Relaxed structures: Pmc21 AlGaN2(100) [wurtzite (11-20)] on P63mc AlN(11-20)

1 cell of AlGaN2(100) on 1 of AlN(11-20), with [001] along [0001]; the film is strained by −1.2% and −2.3% in the plane and +1.2% along its normal. The learned potential PET-MAD placed the film on the substrate, for up to three pairs of terminations. DFT then relaxed up to 6 Å on each side of the interface, with the rest of the substrate held and the rest of the film rigid, and the same atoms of each slab alone.

The interface (36 Al, 12 Ga and 48 N atoms), relaxed in r2SCAN+rVV10:
96
Lattice="4.9718 0 0 0 5.3721 0 0 0 50.4" pbc="T T F"
N 3.107 0.896 7.2
N 0.623 4.478 7.201
Al 4.869 0.734 7.371
Al 2.385 4.64 7.368
N 0.591 1.79 8.72
Al 2.488 1.804 8.683
Al 0.001 3.568 8.682
N 3.077 3.582 8.719
N 3.063 0.905 10.276
Al 4.963 0.891 10.295
N 0.577 4.468 10.275
Al 2.478 4.482 10.294
N 0.582 1.79 11.828
Al 2.478 1.794 11.83
N 3.068 3.582 11.828
Al 4.963 3.579 11.83
N 3.066 0.895 13.377
Al 4.963 0.895 13.377
N 0.58 4.477 13.377
Al 2.478 4.477 13.377
N 0.58 1.791 14.928
Al 2.478 1.791 14.928
N 3.066 3.581 14.928
Al 4.963 3.581 14.928
N 3.066 0.895 16.478
Al 4.963 0.895 16.478
N 0.58 4.477 16.478
Al 2.478 4.477 16.478
N 0.58 1.791 18.029
Al 2.478 1.791 18.029
N 3.066 3.581 18.029
Al 4.963 3.581 18.029
N 3.067 0.895 19.575
Al 4.962 0.895 19.575
N 0.582 4.479 19.574
Al 2.477 4.479 19.575
N 0.581 1.792 21.122
Al 2.477 1.792 21.121
N 3.066 3.581 21.122
Al 4.962 3.582 21.12
N 3.067 0.894 22.666
Al 4.963 0.896 22.669
N 0.58 4.479 22.667
Al 2.476 4.479 22.669
N 0.582 1.794 24.22
Al 2.475 1.794 24.21
N 3.066 3.579 24.219
Al 4.96 3.58 24.21
N 3.075 0.882 25.735
N 0.591 4.492 25.736
Al 4.958 0.896 25.763
Al 2.473 4.479 25.762
N 0.532 1.746 27.349
Ga 2.471 1.78 27.339
N 3.018 3.631 27.349
Ga 4.956 3.596 27.339
N 3.083 0.87 28.926
Al 4.954 0.895 28.928
N 0.599 4.504 28.926
Al 2.469 4.479 28.929
N 0.531 1.744 30.511
Ga 2.467 1.782 30.509
N 3.018 3.629 30.511
Ga 4.953 3.592 30.509
N 3.084 0.874 32.094
Al 4.952 0.897 32.093
N 0.6 4.501 32.093
Al 2.469 4.479 32.094
N 0.526 1.747 33.682
Ga 2.463 1.781 33.683
N 3.012 3.628 33.683
Ga 4.948 3.595 33.682
N 3.084 0.874 35.272
Al 4.952 0.897 35.272
N 0.6 4.501 35.271
Al 2.469 4.479 35.272
N 0.526 1.747 36.861
Ga 2.463 1.781 36.861
N 3.012 3.628 36.861
Ga 4.948 3.595 36.86
N 3.079 0.87 38.444
Al 4.949 0.895 38.444
N 0.594 4.505 38.444
Al 2.464 4.479 38.445
N 0.523 1.734 40.038
Ga 2.462 1.787 40.013
N 3.009 3.64 40.038
Ga 4.948 3.587 40.013
N 3.085 0.875 41.622
N 0.601 4.499 41.622
Al 4.951 0.877 41.651
Al 2.466 4.496 41.651
Ga 2.348 1.943 43.016
Ga 4.835 3.429 43.015
N 0.544 1.722 43.199
N 3.031 3.651 43.2

The strained slab of Pmc21 AlGaN2(100) [wurtzite (11-20)] alone (12 Al, 12 Ga and 24 N atoms), relaxed in r2SCAN+rVV10:
48
Lattice="4.9718 0 0 0 5.3721 0 0 0 30.72" pbc="T T F"
N 3.102 0.898 6.609
N 0.616 4.476 6.609
Al 4.86 0.73 6.827
Al 2.374 4.645 6.827
N 0.542 1.741 8.234
Ga 2.478 1.794 8.179
N 3.028 3.634 8.234
Ga 4.964 3.581 8.179
N 3.083 0.88 9.81
Al 4.955 0.891 9.832
N 0.598 4.495 9.809
Al 2.469 4.484 9.833
N 0.532 1.745 11.408
Ga 2.467 1.78 11.4
N 3.019 3.63 11.409
Ga 4.954 3.595 11.4
N 3.084 0.874 12.993
Al 4.952 0.897 12.992
N 0.6 4.501 12.992
Al 2.469 4.479 12.992
N 0.526 1.747 14.581
Ga 2.463 1.781 14.582
N 3.012 3.628 14.582
Ga 4.948 3.595 14.581
N 3.084 0.874 16.171
Al 4.952 0.897 16.17
N 0.6 4.501 16.17
Al 2.469 4.479 16.17
N 0.526 1.747 17.759
Ga 2.463 1.781 17.76
N 3.012 3.628 17.76
Ga 4.948 3.595 17.759
N 3.079 0.87 19.343
Al 4.949 0.895 19.343
N 0.594 4.505 19.343
Al 2.464 4.479 19.343
N 0.523 1.734 20.936
Ga 2.462 1.787 20.912
N 3.009 3.64 20.936
Ga 4.948 3.587 20.911
N 3.085 0.875 22.521
Al 4.951 0.877 22.549
N 0.601 4.499 22.52
Al 2.466 4.496 22.549
Ga 2.348 1.943 23.915
Ga 4.835 3.429 23.914
N 0.544 1.722 24.097
N 3.031 3.651 24.099

The interface (36 Al, 12 Ga and 48 N atoms), relaxed in r2SCAN+rVV10:
96
Lattice="4.9718 0 0 0 5.3721 0 0 0 50.4" pbc="T T F"
N 3.107 0.896 7.166
N 0.623 4.478 7.167
Al 4.869 0.734 7.338
Al 2.385 4.64 7.335
Al 2.488 1.804 8.65
Al 0.001 3.568 8.649
N 0.591 1.79 8.687
N 3.077 3.582 8.685
N 3.063 0.905 10.242
N 0.577 4.468 10.242
Al 4.963 0.891 10.261
Al 2.478 4.482 10.261
N 0.582 1.79 11.795
Al 2.478 1.794 11.797
N 3.068 3.582 11.794
Al 4.963 3.579 11.796
N 3.066 0.895 13.343
Al 4.963 0.895 13.343
N 0.58 4.477 13.343
Al 2.478 4.477 13.343
N 0.58 1.791 14.894
Al 2.478 1.791 14.894
N 3.066 3.581 14.894
Al 4.963 3.581 14.894
N 3.066 0.895 16.445
Al 4.963 0.895 16.445
N 0.58 4.477 16.445
Al 2.478 4.477 16.445
N 0.58 1.791 17.996
Al 2.478 1.791 17.996
N 3.066 3.581 17.996
Al 4.963 3.581 17.996
N 3.067 0.894 19.542
Al 4.963 0.895 19.542
N 0.581 4.479 19.542
Al 2.477 4.477 19.541
N 0.582 1.793 21.087
Al 2.478 1.792 21.089
N 3.067 3.58 21.086
Al 4.963 3.581 21.089
N 3.067 0.893 22.639
Al 4.961 0.893 22.63
N 0.582 4.48 22.639
Al 2.475 4.479 22.63
N 0.59 1.806 24.156
Al 2.472 1.792 24.182
N 3.076 3.567 24.156
Al 4.958 3.581 24.182
N 3.018 0.944 25.768
Ga 4.956 0.909 25.759
N 0.532 4.43 25.769
Ga 2.471 4.465 25.758
N 0.597 1.818 27.346
Al 2.468 1.792 27.349
N 3.082 3.556 27.346
Al 4.953 3.582 27.349
N 3.018 0.944 28.931
Ga 4.954 0.908 28.93
N 0.532 4.432 28.931
Ga 2.468 4.469 28.929
N 0.598 1.82 30.513
Al 2.469 1.793 30.514
N 3.083 3.557 30.514
Al 4.954 3.583 30.515
N 3.018 0.943 32.096
Ga 4.954 0.909 32.096
N 0.532 4.434 32.096
Ga 2.469 4.468 32.096
N 0.606 1.816 33.685
Al 2.475 1.793 33.685
N 3.09 3.561 33.685
Al 4.959 3.583 33.685
N 3.018 0.943 35.274
Ga 4.954 0.909 35.274
N 0.532 4.434 35.274
Ga 2.469 4.468 35.275
N 0.606 1.816 36.863
Al 2.475 1.793 36.863
N 3.09 3.561 36.864
Al 4.959 3.583 36.863
N 3.027 0.945 38.446
N 0.54 4.431 38.445
Ga 4.963 0.908 38.45
Ga 2.476 4.469 38.451
N 0.602 1.81 40.043
Al 2.475 1.798 40.017
N 3.087 3.566 40.043
Al 4.96 3.577 40.016
N 3.035 0.942 41.617
N 0.549 4.433 41.615
Ga 4.969 0.898 41.671
Ga 2.484 4.477 41.67
Al 2.384 1.958 43.013
Al 4.869 3.417 43.01
N 0.628 1.796 43.234
N 3.114 3.58 43.233

The strained slab of Pmc21 AlGaN2(100) [wurtzite (11-20)] alone (12 Al, 12 Ga and 24 N atoms), relaxed in r2SCAN+rVV10:
48
Lattice="4.9718 0 0 0 5.3721 0 0 0 30.72" pbc="T T F"
N 3.039 0.956 6.619
N 0.553 4.42 6.619
Ga 4.849 0.759 6.786
Ga 2.363 4.617 6.786
N 0.611 1.819 8.196
Al 2.474 1.806 8.164
N 3.096 3.557 8.196
Al 4.96 3.57 8.164
Ga 4.951 0.904 9.798
N 3.015 0.954 9.786
N 0.529 4.423 9.786
Ga 2.466 4.472 9.798
N 0.602 1.819 11.376
Al 2.471 1.794 11.372
N 3.087 3.557 11.376
Al 4.957 3.583 11.372
N 3.018 0.943 12.961
Ga 4.954 0.909 12.96
N 0.532 4.434 12.96
Ga 2.469 4.468 12.961
N 0.606 1.816 14.549
Al 2.475 1.793 14.55
Al 4.959 3.583 14.549
N 3.09 3.561 14.55
N 3.018 0.943 16.139
Ga 4.954 0.909 16.138
N 0.532 4.434 16.138
Ga 2.469 4.468 16.139
N 0.606 1.816 17.727
Al 2.475 1.793 17.728
N 3.09 3.561 17.728
Al 4.959 3.583 17.727
N 3.027 0.945 19.31
Ga 4.963 0.908 19.315
N 0.54 4.431 19.31
Ga 2.476 4.469 19.316
N 0.602 1.81 20.907
Al 2.475 1.798 20.882
N 3.087 3.566 20.907
Al 4.96 3.577 20.881
N 3.035 0.942 22.481
Ga 4.969 0.898 22.536
N 0.549 4.433 22.48
Ga 2.484 4.477 22.535
Al 2.384 1.958 23.877
Al 4.869 3.417 23.875
N 0.628 1.796 24.098
N 3.114 3.58 24.098
